Relaxed surfaces of BPt7Nb (P4/mcc)

Miller indices refer to the conventional cell with roughly a = 5.6 Å, c = 16.7 Å. A slab's termination, or an adsorbate's site, needn't be the most stable one. Unless it was free, the lattice is the bulk crystal's, which may come from another functional.

A (001) slab with B2Pt4 beyond the crystal's formula (B6Nb4Pt32), relaxed in r2SCAN+rVV10:
42
Lattice="5.606 0 0 0 5.606 0 0 0 31.7896" pbc="T T F"
B 0 0 7.026
B 2.803 2.803 7.402
Pt 3.819 0.95 7.462
Pt 0.95 1.787 7.462
Pt 4.656 3.819 7.462
Pt 1.787 4.656 7.462
Pt 2.803 2.803 9.533
Nb 0 0 9.618
Pt 2.803 0 9.779
Pt 0 2.803 9.779
Pt 1.372 1.371 11.65
Pt 4.235 1.372 11.65
Pt 1.371 4.234 11.65
Pt 4.234 4.235 11.65
Nb 0 0 13.542
Pt 2.803 0 13.537
Pt 0 2.803 13.537
Pt 2.803 2.803 13.784
B 0 0 15.895
Pt 1.815 0.952 15.895
Pt 4.655 1.815 15.895
B 2.803 2.803 15.895
Pt 0.952 3.791 15.895
Pt 3.791 4.655 15.895
Pt 2.803 2.803 18.005
Nb 0 0 18.247
Pt 2.803 0 18.252
Pt 0 2.803 18.252
Pt 1.372 1.371 20.14
Pt 4.235 1.372 20.14
Pt 1.371 4.234 20.14
Pt 4.234 4.235 20.14
Pt 2.803 0 22.011
Pt 0 2.803 22.011
Nb 0 0 22.172
Pt 2.803 2.803 22.256
Pt 3.819 0.95 24.328
Pt 0.95 1.787 24.328
Pt 4.656 3.819 24.328
Pt 1.787 4.656 24.328
B 2.803 2.803 24.387
B 0 0 24.764

A (001) slab with B2Pt8 beyond the crystal's formula (B10Nb8Pt64), relaxed in r2SCAN+rVV10:
82
Lattice="5.606 0 0 0 11.2121 0 0 0 31.7896" pbc="T T F"
B 5.605 0.124 7.014
B 0.001 5.482 7.014
B 2.803 8.409 7.264
Pt 1.382 6.933 7.632
Pt 4.237 6.944 7.631
Pt 1.369 9.874 7.631
Pt 4.224 9.886 7.632
Pt 1.407 1.421 7.721
Pt 4.206 1.431 7.721
Pt 1.4 4.175 7.721
Pt 4.199 4.185 7.721
Pt 2.803 8.409 9.581
Nb 0 0.008 9.746
Pt 2.803 0.033 9.692
Pt 0 2.803 9.71
Pt 2.803 2.803 9.667
Nb 0 5.598 9.746
Pt 2.803 5.573 9.692
Pt 0 8.409 9.669
Pt 1.385 6.98 11.613
Pt 4.232 6.988 11.613
Pt 1.374 9.83 11.613
Pt 4.221 9.839 11.613
Pt 1.38 1.371 11.668
Pt 4.234 1.383 11.668
Pt 1.372 4.223 11.668
Pt 4.226 4.235 11.668
Pt 2.8 5.625 13.532
Pt 0 8.409 13.502
Pt 2.806 11.193 13.532
Pt 0 2.803 13.559
Nb 0.002 5.621 13.553
Nb 5.604 11.197 13.553
Pt 2.803 2.803 13.809
Pt 2.803 8.409 13.777
B 0 0 15.895
Pt 1.816 0.95 15.88
Pt 4.656 1.817 15.921
B 2.803 2.803 15.913
Pt 0.95 3.789 15.921
Pt 3.79 4.656 15.88
B 0 5.606 15.895
Pt 1.816 6.556 15.91
Pt 4.656 7.423 15.868
B 2.803 8.409 15.876
Pt 0.95 9.395 15.868
Pt 3.79 10.262 15.91
Pt 2.803 2.803 18.012
Pt 2.803 8.409 17.981
Nb 0.002 0.015 18.237
Nb 5.604 5.591 18.237
Pt 0 8.409 18.23
Pt 2.8 0.019 18.257
Pt 0 2.803 18.287
Pt 2.806 5.587 18.257
Pt 1.38 6.977 20.122
Pt 4.234 6.989 20.122
Pt 1.372 9.829 20.122
Pt 4.226 9.841 20.122
Pt 1.385 1.374 20.176
Pt 4.232 1.382 20.177
Pt 1.374 4.224 20.177
Pt 4.221 4.232 20.176
Nb 0 5.614 22.043
Nb 0 11.204 22.043
Pt 0 2.803 22.121
Pt 2.803 5.639 22.098
Pt 0 8.409 22.079
Pt 2.803 8.409 22.123
Pt 2.803 11.179 22.098
Pt 2.803 2.803 22.209
Pt 1.407 7.027 24.068
Pt 4.206 7.037 24.069
Pt 1.4 9.781 24.069
Pt 4.199 9.791 24.068
Pt 1.382 1.327 24.157
Pt 4.237 1.338 24.159
Pt 1.369 4.268 24.159
Pt 4.224 4.28 24.157
B 2.803 2.803 24.526
B 5.605 5.73 24.776
B 0.001 11.088 24.776

A (001) slab with Pt4 beyond the crystal's formula (B6Nb6Pt46), relaxed in r2SCAN+rVV10:
58
Lattice="5.606 0 0 0 5.606 0 0 0 40.2945" pbc="T T F"
B 0 0 7.085
Pt 1.392 1.399 7.716
Pt 4.207 1.392 7.716
Pt 1.399 4.214 7.716
Pt 4.214 4.207 7.716
Pt 2.803 2.803 9.633
Nb 0 0 9.723
Pt 2.803 0 9.681
Pt 0 2.803 9.681
Pt 1.369 1.378 11.639
Pt 4.228 1.369 11.639
Pt 1.378 4.237 11.639
Pt 4.237 4.228 11.639
Pt 2.803 0 13.525
Pt 0 2.803 13.525
Nb 0 0 13.553
Pt 2.803 2.803 13.788
B 0 0 15.915
Pt 3.79 0.95 15.883
Pt 0.95 1.816 15.883
B 2.803 2.803 15.898
Pt 4.656 3.79 15.883
Pt 1.816 4.656 15.883
Pt 2.803 2.803 17.994
Nb 0 0 18.243
Pt 2.803 0 18.251
Pt 0 2.803 18.251
Pt 1.38 1.38 20.147
Pt 4.226 1.38 20.147
Pt 1.38 4.226 20.147
Pt 4.226 4.226 20.147
Pt 2.803 0 22.043
Pt 0 2.803 22.043
Nb 0 0 22.051
Pt 2.803 2.803 22.3
B 0 0 24.379
Pt 1.816 0.95 24.412
Pt 4.656 1.816 24.412
B 2.803 2.803 24.396
Pt 0.95 3.79 24.412
Pt 3.79 4.656 24.412
Pt 2.803 2.803 26.507
Nb 0 0 26.741
Pt 2.803 0 26.77
Pt 0 2.803 26.77
Pt 1.378 1.369 28.656
Pt 4.237 1.378 28.656
Pt 1.369 4.228 28.656
Pt 4.228 4.237 28.656
Nb 0 0 30.572
Pt 2.803 0 30.614
Pt 0 2.803 30.614
Pt 2.803 2.803 30.661
Pt 1.399 1.392 32.578
Pt 4.214 1.399 32.578
Pt 1.392 4.207 32.578
Pt 4.207 4.214 32.578
B 0 0 33.209

A (001) slab with B2Pt8 beyond the crystal's formula (B10Nb8Pt64), relaxed in r2SCAN+rVV10:
82
Lattice="5.606 0 0 0 11.2121 0 0 0 31.7896" pbc="T T F"
B 0 0 6.908
B 2.8 2.92 7.534
B 2.806 8.292 7.534
Pt 1.306 4.296 7.606
Pt 4.288 4.303 7.606
Pt 1.318 6.909 7.606
Pt 4.3 6.916 7.606
Pt 1.375 1.361 7.657
Pt 4.246 1.38 7.656
Pt 1.36 9.833 7.656
Pt 4.231 9.851 7.657
Pt 2.803 5.606 9.634
Pt 2.803 0 9.725
Pt 0.003 2.805 9.682
Pt 2.804 2.786 9.655
Nb 0 5.606 9.734
Pt 2.802 8.426 9.655
Pt 5.603 8.407 9.682
Nb 0 0 9.761
Pt 1.377 4.225 11.623
Pt 4.217 4.235 11.622
Pt 1.389 6.977 11.622
Pt 4.229 6.987 11.623
Pt 1.377 1.372 11.658
Pt 4.239 1.384 11.656
Pt 1.367 9.829 11.656
Pt 4.229 9.84 11.658
Pt 2.803 0 13.548
Pt 5.602 2.823 13.532
Nb 0 5.606 13.543
Pt 2.803 5.606 13.517
Pt 0.004 8.389 13.532
Nb 0 0 13.561
Pt 2.794 2.806 13.795
Pt 2.812 8.406 13.795
B 0 0 15.91
Pt 1.818 0.949 15.915
Pt 4.657 1.818 15.884
B 2.803 2.803 15.895
Pt 0.949 3.788 15.905
Pt 3.788 4.657 15.875
B 0 5.606 15.879
Pt 1.818 6.555 15.875
Pt 4.657 7.424 15.905
B 2.803 8.409 15.895
Pt 0.949 9.394 15.884
Pt 3.788 10.263 15.915
Pt 2.812 2.8 17.994
Pt 2.794 8.412 17.994
Nb 0 0 18.247
Nb 0 5.606 18.229
Pt 2.803 5.606 18.242
Pt 2.803 0 18.273
Pt 0.004 2.783 18.258
Pt 5.602 8.429 18.258
Pt 1.367 4.223 20.133
Pt 4.229 4.234 20.132
Pt 1.377 6.978 20.132
Pt 4.239 6.99 20.133
Pt 1.389 1.371 20.168
Pt 4.229 1.381 20.167
Pt 1.377 9.831 20.167
Pt 4.217 9.841 20.168
Nb 0 5.606 22.029
Nb 0 0 22.056
Pt 2.802 2.82 22.135
Pt 5.603 2.801 22.108
Pt 2.803 5.606 22.065
Pt 0.003 8.411 22.108
Pt 2.804 8.392 22.135
Pt 2.803 0 22.156
Pt 1.36 4.226 24.134
Pt 4.231 4.245 24.132
Pt 1.375 6.967 24.132
Pt 4.246 6.986 24.134
Pt 1.318 1.303 24.184
Pt 4.3 1.31 24.184
Pt 1.306 9.902 24.184
Pt 4.288 9.909 24.184
B 2.806 2.686 24.256
B 2.8 8.526 24.256
B 0 5.606 24.882
